Relaxed structures from a DFT study of F on O's site in amorphous In-Ga-Zn oxide (In:Ga:Zn = 2:1:3)

They can include metastable forms and reference structures, such as a clean host or a free molecule. Learned potentials proposed many of the starting structures, and made any amorphous part.

A periodic cell (FGa12In24O89Zn36, charge +1), relaxed in r2SCAN:
162
Lattice="12.759 0 0 0 12.759 0 0 0 12.759" pbc="T T T"
O 10.005 3.621 0.002
O 3.268 2.125 0.146
Zn 4.667 3.476 0.12
O 7.297 4.669 0.18
Zn 9.261 0.275 0.426
O 5.645 0.509 0.471
Zn 10.564 5.516 0.5
O 3.403 4.898 0.646
Ga 12.122 9.236 0.62
Zn 1.302 11.616 0.588
Zn 11.596 2.665 0.741
Ga 8.371 3.336 0.802
O 10.943 10.651 0.904
Zn 6.511 11.524 0.938
In 1.287 4.964 1.072
O 0.996 9.801 1.113
O 6.001 7.074 1.189
O 5.329 9.984 1.265
O 11.475 7.744 1.418
Zn 2.286 8.47 1.352
Zn 1.836 1.904 1.482
O 12.038 4.615 1.502
Zn 9.54 7.954 1.743
Zn 6.344 5.276 1.791
O 9.271 6.052 1.885
O 1.177 0.172 1.954
O 5.414 3.435 1.973
O 1.605 6.775 2.176
O 9.156 12.501 2.265
In 5.777 1.358 2.392
O 8.173 2.562 2.467
Zn 5.719 8.462 2.452
Zn 4.284 10.788 2.62
Ga 10.195 11.037 2.553
O 11.483 2.03 2.687
O 1.691 3.566 2.684
O 9.306 9.473 2.918
O 5.867 11.984 2.899
O 3.683 1.433 2.982
Zn 12.51 7.341 2.955
O 3.519 8.588 2.974
Zn 9.69 1.4 3.059
In 3.714 3.61 3.191
Zn 12.635 0.528 3.317
Ga 2.947 6.856 3.431
In 11.753 4.059 3.507
Ga 8.852 5.752 3.595
O 7.109 5.105 3.681
O 4.209 5.609 3.799
O 2.897 11.194 3.764
O 11.344 11.67 3.917
O 0.23 8.962 3.952
Ga 2.855 0.247 4.111
O 6.555 8.252 4.139
O 12.25 5.966 4.218
O 6.359 1.504 4.43
O 9.701 4.325 4.515
Zn 5.987 6.45 4.539
In 7.859 3.065 4.575
In 2.15 9.44 4.695
O 1.28 0.938 4.809
O 9.216 7.04 4.84
In 8.467 8.978 4.776
Ga 12.002 10.121 4.931
In 6.165 12.123 4.932
O 9.395 1.426 5.034
O 2.314 7.203 5.128
O 8.023 11.093 5.205
O 12.33 3.283 5.3
O 3.6 3.34 5.37
O 4.08 0.155 5.594
In 9.843 12.138 5.642
In 1.536 3.034 5.683
O 10.411 9.904 5.813
Zn 3.558 5.483 5.947
O 0.67 10.85 5.867
Zn 10.918 2.218 6.021
In 0.5 6.407 5.951
Zn 9.992 5.751 6.064
In 5.191 2.019 6.176
O 6.715 3.463 6.279
O 5.547 10.27 6.285
O 5.206 6.459 6.361
Zn 0.667 0.019 6.494
O 11.487 0.344 6.622
Zn 4.819 8.441 6.694
O 2.966 9.483 6.659
O 1.873 5 6.842
O 6.383 0.018 7.023
O 0.003 8.255 7.001
F 8.009 8.646 6.997
Zn 6.613 5.15 7.135
O 11.537 5.804 7.143
In 3.861 11.355 7.064
In 7.377 10.855 7.28
O 0.988 2.115 7.471
O 8.545 5.537 7.524
O 9.341 11.583 7.747
In 1.022 9.928 7.768
Zn 10.431 9.882 7.835
O 10.684 2.801 7.879
O 2.056 12.195 7.943
O 4.537 1.847 8.188
Ga 11.787 7.248 8.232
Zn 9.361 4.03 8.444
Zn 8.409 7.238 8.487
Ga 12.366 2.77 8.638
O 5.277 8.199 8.617
In 10.919 0.067 8.653
In 2.5 1.473 8.709
O 11.959 10.842 8.681
Zn 5.601 0.274 8.796
O 10.225 8.114 8.761
Zn 1.813 5.046 8.918
O 5.799 4.989 8.917
O 4.402 11.168 9.14
O 7.268 10.261 9.224
Ga 4.904 6.581 9.377
Zn 4.71 3.399 9.484
O 0.273 6.854 9.476
O 12.413 1.195 9.617
O 0.196 4.138 9.612
Ga 5.544 9.759 9.616
O 2.787 3.402 9.738
O 3.107 6.338 9.731
O 1.771 9.623 9.684
O 9.454 0.677 10.007
O 8.718 3.558 10.16
In 2.337 11.486 10.343
O 6.504 0.107 10.373
O 8.003 6.908 10.379
In 8.254 11.737 10.368
O 2.821 0.722 10.593
O 9.877 10.285 10.736
Zn 11.855 10.642 10.659
In 7.146 4.816 10.831
Zn 12.357 5.461 10.812
In 1.217 8.014 10.905
In 10.001 7.981 10.947
Ga 9.523 2.189 11.203
O 5.64 3.213 11.187
O 5.444 6.324 11.186
Zn 2.114 2.644 11.388
O 5.702 9.305 11.36
Zn 12.546 0.862 11.544
O 10.754 6.157 11.478
O 12.099 8.862 11.537
O 0.448 11.787 11.499
Zn 6.42 1.47 11.652
In 3.423 6.202 11.862
O 1.193 6.007 11.96
In 6.821 7.7 12.125
O 10.771 1.158 12.319
O 2.918 8.223 12.261
Zn 3.869 0.384 12.393
Zn 4.191 9.739 12.435
O 3.137 11.354 12.366
O 8.138 1.804 12.462
O 8.042 11.603 12.539
O 0.59 2.434 12.57
Zn 9.337 10.227 12.649
O 8.762 8.38 12.701

A periodic cell (FGa12In24O89Zn36, charge +1), relaxed in HSE06:
162
Lattice="12.759 0 0 0 12.759 0 0 0 12.759" pbc="T T T"
O 10.016 3.617 0.001
O 3.275 2.105 0.135
Zn 4.654 3.474 0.128
O 7.301 4.646 0.183
Zn 9.261 0.27 0.433
O 5.64 0.51 0.486
Zn 10.57 5.507 0.504
O 3.391 4.907 0.587
Ga 12.108 9.245 0.635
Zn 1.293 11.609 0.576
Zn 11.607 2.667 0.736
Ga 8.393 3.334 0.807
O 10.924 10.648 0.916
Zn 6.504 11.529 0.953
In 1.299 4.987 1.068
O 0.989 9.796 1.102
O 6.04 7.075 1.174
Zn 2.279 8.465 1.345
O 5.317 9.992 1.269
O 11.472 7.762 1.444
Zn 1.833 1.905 1.462
O 12.059 4.619 1.507
Zn 9.535 7.953 1.736
Zn 6.365 5.27 1.787
O 1.163 0.177 1.928
O 9.279 6.051 1.894
O 5.39 3.424 1.99
O 1.615 6.778 2.18
O 9.164 12.509 2.272
In 5.708 1.341 2.404
Zn 5.749 8.461 2.426
O 8.222 2.604 2.482
O 1.718 3.576 2.638
Ga 10.181 11.037 2.563
O 11.493 2.041 2.685
Zn 4.279 10.764 2.654
O 9.285 9.478 2.916
O 5.842 11.981 2.927
O 3.659 1.43 3.008
Zn 12.518 7.346 2.968
O 3.509 8.601 2.974
Zn 9.703 1.406 3.07
In 3.704 3.609 3.208
Zn 12.65 0.539 3.309
Ga 2.943 6.877 3.44
In 11.755 4.064 3.504
Ga 8.853 5.749 3.598
O 7.11 5.115 3.68
O 4.182 5.611 3.811
O 2.888 11.194 3.795
O 11.333 11.666 3.923
O 0.23 8.974 3.964
Ga 2.861 0.241 4.148
O 6.56 8.256 4.128
O 12.278 5.954 4.219
O 6.354 1.506 4.414
O 9.703 4.33 4.519
Zn 5.986 6.459 4.541
In 7.859 3.062 4.56
In 2.135 9.448 4.707
O 1.286 0.933 4.824
O 9.207 7.044 4.836
In 8.464 8.977 4.77
Ga 11.998 10.131 4.935
In 6.183 12.133 4.941
O 9.392 1.421 5.039
O 2.303 7.222 5.128
O 8.026 11.091 5.206
O 12.344 3.258 5.271
O 3.585 3.32 5.369
O 4.096 0.149 5.613
In 9.841 12.139 5.645
In 1.531 3.03 5.707
O 10.41 9.905 5.809
Zn 3.554 5.49 5.929
O 0.658 10.845 5.885
Zn 10.917 2.221 6.024
In 0.5 6.416 5.951
Zn 9.985 5.753 6.067
In 5.195 2.017 6.165
O 6.708 3.457 6.249
O 5.552 10.278 6.298
O 5.209 6.453 6.362
Zn 0.656 0.014 6.501
O 11.475 0.344 6.631
Zn 4.816 8.444 6.712
O 2.961 9.492 6.657
O 1.869 5.002 6.819
O 6.412 0.024 7.01
O 0.02 8.255 7.012
F 8.029 8.656 7.007
Zn 6.617 5.129 7.139
O 11.543 5.836 7.129
In 3.862 11.346 7.066
In 7.383 10.862 7.275
O 1.001 2.117 7.49
O 8.548 5.524 7.53
O 9.341 11.585 7.727
In 1.018 9.926 7.772
Zn 10.428 9.882 7.83
O 10.698 2.829 7.87
O 2.067 12.199 7.936
O 4.554 1.844 8.173
Ga 11.798 7.256 8.236
Zn 9.354 4.015 8.464
Zn 8.431 7.221 8.496
In 10.902 0.06 8.649
Ga 12.368 2.769 8.644
O 5.278 8.194 8.627
In 2.53 1.462 8.689
O 11.951 10.846 8.68
Zn 5.627 0.27 8.785
O 10.235 8.109 8.777
Zn 1.831 5.019 8.903
O 5.817 4.981 8.925
O 4.407 11.165 9.126
O 7.257 10.296 9.217
Ga 4.923 6.57 9.377
Zn 4.72 3.391 9.489
O 0.27 6.888 9.494
O 12.368 1.198 9.611
O 0.195 4.155 9.588
Ga 5.547 9.762 9.608
O 2.794 3.376 9.721
O 3.131 6.304 9.709
O 1.75 9.636 9.688
O 9.445 0.66 10.007
O 8.709 3.546 10.177
In 2.314 11.49 10.341
O 6.506 0.12 10.376
O 8.004 6.889 10.388
In 8.241 11.739 10.386
O 2.809 0.711 10.569
O 9.86 10.281 10.734
Zn 11.841 10.637 10.655
In 7.142 4.803 10.847
Zn 12.375 5.477 10.807
In 1.191 8.042 10.925
In 10.002 7.972 10.954
Ga 9.517 2.173 11.208
O 5.641 3.211 11.194
O 5.444 6.322 11.186
O 5.707 9.295 11.347
Zn 2.123 2.618 11.379
Zn 12.53 0.861 11.533
O 10.767 6.167 11.486
O 0.438 11.787 11.489
O 12.085 8.871 11.556
Zn 6.431 1.473 11.667
In 3.41 6.217 11.827
O 1.191 6.037 11.966
In 6.824 7.696 12.105
O 2.911 8.227 12.248
O 10.76 1.158 12.314
O 3.132 11.348 12.339
Zn 3.874 0.369 12.375
Zn 4.2 9.739 12.424
O 8.145 1.802 12.477
O 0.587 2.424 12.546
O 8.037 11.599 12.547
Zn 9.33 10.22 12.642
O 8.76 8.373 12.688

A periodic cell (FGa12In24O89Zn36, charge -1), relaxed in r2SCAN:
162
Lattice="12.759 0 0 0 12.759 0 0 0 12.759" pbc="T T T"
O 9.963 3.609 0.045
Zn 4.672 3.485 0.121
O 3.268 2.122 0.181
O 7.249 4.634 0.177
Zn 9.277 0.284 0.456
O 5.677 0.558 0.534
Zn 10.518 5.517 0.493
O 3.366 4.896 0.559
Ga 12.119 9.248 0.637
Zn 1.33 11.601 0.638
Zn 11.588 2.667 0.736
Ga 8.318 3.307 0.825
O 10.947 10.676 0.916
In 1.286 5.013 1.038
Zn 6.559 11.58 0.993
O 1.006 9.784 1.123
O 5.963 7.077 1.178
Zn 2.326 8.471 1.345
O 5.398 10.014 1.321
O 12.042 4.624 1.437
O 11.481 7.76 1.449
Zn 1.794 1.918 1.468
Zn 9.541 8.011 1.719
Zn 6.347 5.298 1.821
O 9.184 6.131 1.787
O 1.2 0.177 1.983
O 5.38 3.498 1.974
O 1.643 6.789 2.169
O 9.165 12.551 2.299
In 5.927 1.468 2.465
O 8.024 2.518 2.474
Zn 5.74 8.443 2.486
O 1.647 3.571 2.638
Ga 10.183 11.068 2.562
O 11.453 2.003 2.671
Zn 4.363 10.832 2.673
O 9.312 9.498 2.93
O 5.918 12.066 2.94
O 3.762 1.458 3.01
Zn 12.538 7.346 2.969
O 3.556 8.602 2.96
Zn 9.606 1.497 3.125
In 3.672 3.619 3.172
Zn 12.607 0.515 3.317
In 11.809 4.036 3.446
Ga 8.879 5.782 3.517
Ga 2.964 6.885 3.465
O 7.141 5.146 3.695
O 4.181 5.598 3.824
O 2.923 11.221 3.761
O 0.21 9.001 3.917
O 11.346 11.679 3.915
Ga 2.866 0.284 4.09
O 6.624 8.192 4.135
O 9.778 4.285 4.182
O 12.387 5.915 4.185
O 6.419 1.575 4.559
Zn 6.019 6.408 4.671
In 2.136 9.482 4.689
O 1.273 0.955 4.784
O 9.319 6.988 4.829
In 8.512 8.936 4.791
In 7.865 3.226 4.867
Ga 11.99 10.127 4.934
In 6.196 12.201 4.977
O 9.37 1.45 5.098
O 2.272 7.318 5.105
O 8.021 11.111 5.199
O 3.47 3.334 5.327
O 12.257 3.287 5.309
O 4.066 0.186 5.605
In 9.826 12.133 5.647
In 1.456 3.062 5.695
O 10.408 9.915 5.822
O 0.676 10.848 5.844
Zn 3.652 5.357 5.974
Zn 10.063 5.524 5.955
In 0.533 6.449 5.956
Zn 10.928 2.166 6.053
O 6.198 3.799 6.109
In 5.061 2.085 6.161
O 5.519 10.289 6.28
O 5.097 6.561 6.388
Zn 0.699 0.007 6.457
O 11.523 0.272 6.572
O 8.721 4.286 6.712
Zn 4.741 8.466 6.703
O 2.933 9.529 6.681
O 1.885 5.013 6.829
F 8.037 8.774 6.929
O 12.728 8.286 6.993
O 6.387 0.008 7.073
O 11.554 5.811 7.087
In 3.87 11.377 7.08
Zn 6.899 5.213 7.236
In 7.367 10.848 7.278
O 1.005 2.105 7.475
In 1.007 9.946 7.774
O 9.335 11.611 7.769
Zn 10.38 9.883 7.866
O 2.047 12.185 7.928
O 10.763 2.47 8.001
O 4.497 1.817 8.196
Ga 11.715 7.257 8.186
Zn 9.24 3.587 8.37
Zn 8.221 7.102 8.408
In 10.954 0.117 8.627
O 5.214 8.238 8.644
In 2.472 1.412 8.749
Ga 12.439 2.708 8.708
O 10.126 8.073 8.719
O 11.946 10.843 8.678
Zn 5.579 0.273 8.822
O 5.826 4.925 8.925
Zn 1.831 5.018 8.883
O 7.251 10.277 9.234
O 4.386 11.178 9.181
Ga 4.936 6.552 9.296
Zn 4.688 3.388 9.469
O 0.2 6.913 9.46
O 12.572 1.11 9.647
O 0.179 4.173 9.57
Ga 5.537 9.763 9.649
O 2.757 3.36 9.744
O 3.129 6.29 9.66
O 1.754 9.633 9.7
O 9.5 0.675 10.026
O 8.727 3.516 10.159
O 6.535 0.133 10.372
O 8.003 6.882 10.43
In 2.38 11.453 10.412
In 8.271 11.748 10.352
O 2.866 0.688 10.637
Zn 11.863 10.641 10.65
O 9.881 10.298 10.707
In 7.14 4.81 10.819
Zn 12.335 5.494 10.769
In 1.172 8.033 10.911
In 9.945 7.956 10.898
O 5.436 6.343 11.142
Ga 9.529 2.174 11.231
O 5.62 3.194 11.182
Zn 2.142 2.613 11.412
O 5.73 9.332 11.398
O 10.751 6.165 11.486
O 0.473 11.743 11.546
Zn 12.565 0.812 11.577
O 12.072 8.876 11.558
Zn 6.405 1.467 11.674
In 3.425 6.225 11.792
O 1.183 6.051 11.917
In 6.823 7.687 12.131
O 2.93 8.245 12.24
O 10.789 1.157 12.332
O 3.173 11.348 12.44
Zn 3.899 0.38 12.486
O 8.139 1.783 12.463
Zn 4.242 9.731 12.507
O 8.063 11.625 12.545
O 0.585 2.407 12.56
Zn 9.361 10.247 12.618
O 8.768 8.419 12.682

A periodic cell (FGa12In24O89Zn36, charge -1), relaxed in HSE06:
162
Lattice="12.759 0 0 0 12.759 0 0 0 12.759" pbc="T T T"
Zn 4.652 3.481 0.128
O 9.958 3.603 0.067
O 3.266 2.102 0.164
O 7.249 4.618 0.18
Zn 9.279 0.279 0.453
O 3.344 4.897 0.493
Zn 10.514 5.503 0.499
O 5.673 0.565 0.554
Ga 12.112 9.255 0.641
Zn 1.322 11.593 0.626
Zn 11.591 2.668 0.73
Ga 8.315 3.294 0.824
O 10.934 10.67 0.922
In 1.295 5.03 1.036
Zn 6.561 11.595 1.012
O 1 9.781 1.119
O 5.986 7.085 1.167
Zn 2.321 8.469 1.338
O 5.384 10.037 1.337
Zn 1.786 1.923 1.444
O 12.062 4.623 1.44
O 11.48 7.78 1.467
Zn 9.542 8.016 1.714
Zn 6.354 5.298 1.818
O 9.188 6.14 1.795
O 1.185 0.184 1.954
O 5.354 3.503 1.983
O 1.649 6.792 2.164
O 9.175 12.549 2.291
In 5.918 1.483 2.477
O 8.006 2.502 2.465
Zn 5.742 8.444 2.472
O 1.679 3.576 2.595
Ga 10.18 11.067 2.567
O 11.451 2.011 2.665
Zn 4.381 10.851 2.715
O 9.305 9.502 2.935
O 3.776 1.462 3.043
Zn 12.549 7.355 2.974
O 3.544 8.608 2.965
O 5.925 12.089 2.975
Zn 9.604 1.495 3.125
In 3.665 3.614 3.191
Zn 12.621 0.53 3.308
In 11.785 4.043 3.444
Ga 8.87 5.779 3.515
Ga 2.951 6.899 3.47
O 7.133 5.152 3.696
O 4.144 5.596 3.826
O 2.936 11.234 3.804
O 0.217 9.011 3.927
O 11.347 11.679 3.909
Ga 2.895 0.295 4.138
O 9.764 4.276 4.146
O 6.629 8.196 4.124
O 12.406 5.905 4.172
O 6.414 1.604 4.569
Zn 6.022 6.415 4.69
In 2.13 9.49 4.695
O 1.29 0.956 4.794
O 9.299 6.983 4.827
In 8.505 8.937 4.782
In 7.875 3.219 4.873
Ga 11.991 10.142 4.928
In 6.227 12.241 5
O 9.372 1.426 5.088
O 2.243 7.326 5.099
O 8.028 11.121 5.195
O 3.449 3.334 5.337
O 12.263 3.259 5.279
O 4.096 0.202 5.641
In 9.832 12.128 5.649
In 1.443 3.066 5.717
O 10.415 9.918 5.809
In 0.505 6.457 5.948
O 0.67 10.843 5.855
Zn 3.607 5.405 5.956
Zn 9.997 5.54 5.997
Zn 10.904 2.182 6.064
O 6.219 3.814 6.114
In 5.061 2.126 6.16
O 5.523 10.307 6.3
O 5.055 6.588 6.371
Zn 0.691 0.005 6.456
O 11.516 0.274 6.572
O 8.784 4.148 6.673
Zn 4.741 8.48 6.723
O 2.924 9.542 6.675
O 1.852 5.022 6.811
F 8.066 8.812 6.908
O 12.739 8.281 7.009
O 6.448 0.017 7.071
O 11.533 5.842 7.074
In 3.869 11.37 7.08
Zn 6.95 5.19 7.263
In 7.38 10.852 7.271
O 1.025 2.109 7.492
In 1.003 9.942 7.771
O 9.346 11.607 7.751
Zn 10.381 9.876 7.855
O 2.061 12.193 7.912
O 10.784 2.454 8.018
O 4.523 1.818 8.185
Ga 11.724 7.258 8.199
Zn 9.242 3.541 8.382
Zn 8.268 7.023 8.413
In 10.943 0.113 8.615
In 2.512 1.401 8.723
Ga 12.455 2.688 8.726
O 10.145 8.07 8.748
O 5.202 8.236 8.662
O 11.945 10.841 8.671
Zn 5.617 0.271 8.802
O 5.828 4.91 8.948
Zn 1.832 5 8.875
O 7.241 10.308 9.226
O 4.388 11.176 9.167
Ga 4.953 6.542 9.295
Zn 4.69 3.382 9.485
O 0.207 6.925 9.47
O 12.55 1.087 9.642
O 0.171 4.174 9.562
O 3.148 6.26 9.645
Ga 5.541 9.768 9.643
O 2.757 3.335 9.724
O 1.736 9.645 9.698
O 9.491 0.657 10.016
O 8.719 3.505 10.171
O 6.535 0.135 10.375
In 2.362 11.455 10.409
In 8.261 11.745 10.364
O 8.007 6.857 10.473
O 2.852 0.676 10.609
Zn 11.853 10.63 10.637
O 9.868 10.295 10.706
In 7.132 4.802 10.831
Zn 12.352 5.504 10.774
In 9.933 7.939 10.91
In 1.155 8.053 10.921
O 5.43 6.348 11.144
Ga 9.515 2.154 11.223
O 5.621 3.188 11.196
Zn 2.141 2.586 11.395
O 5.738 9.327 11.39
O 10.765 6.173 11.498
O 0.465 11.736 11.539
Zn 12.551 0.804 11.569
O 12.069 8.88 11.568
Zn 6.409 1.462 11.682
In 3.414 6.244 11.763
O 1.181 6.083 11.923
In 6.824 7.683 12.12
O 2.927 8.254 12.23
O 10.776 1.163 12.314
O 3.17 11.344 12.413
Zn 3.904 0.367 12.482
O 8.142 1.777 12.462
O 0.576 2.397 12.536
Zn 4.256 9.737 12.502
O 8.06 11.621 12.548
Zn 9.359 10.244 12.61
O 8.763 8.42 12.676
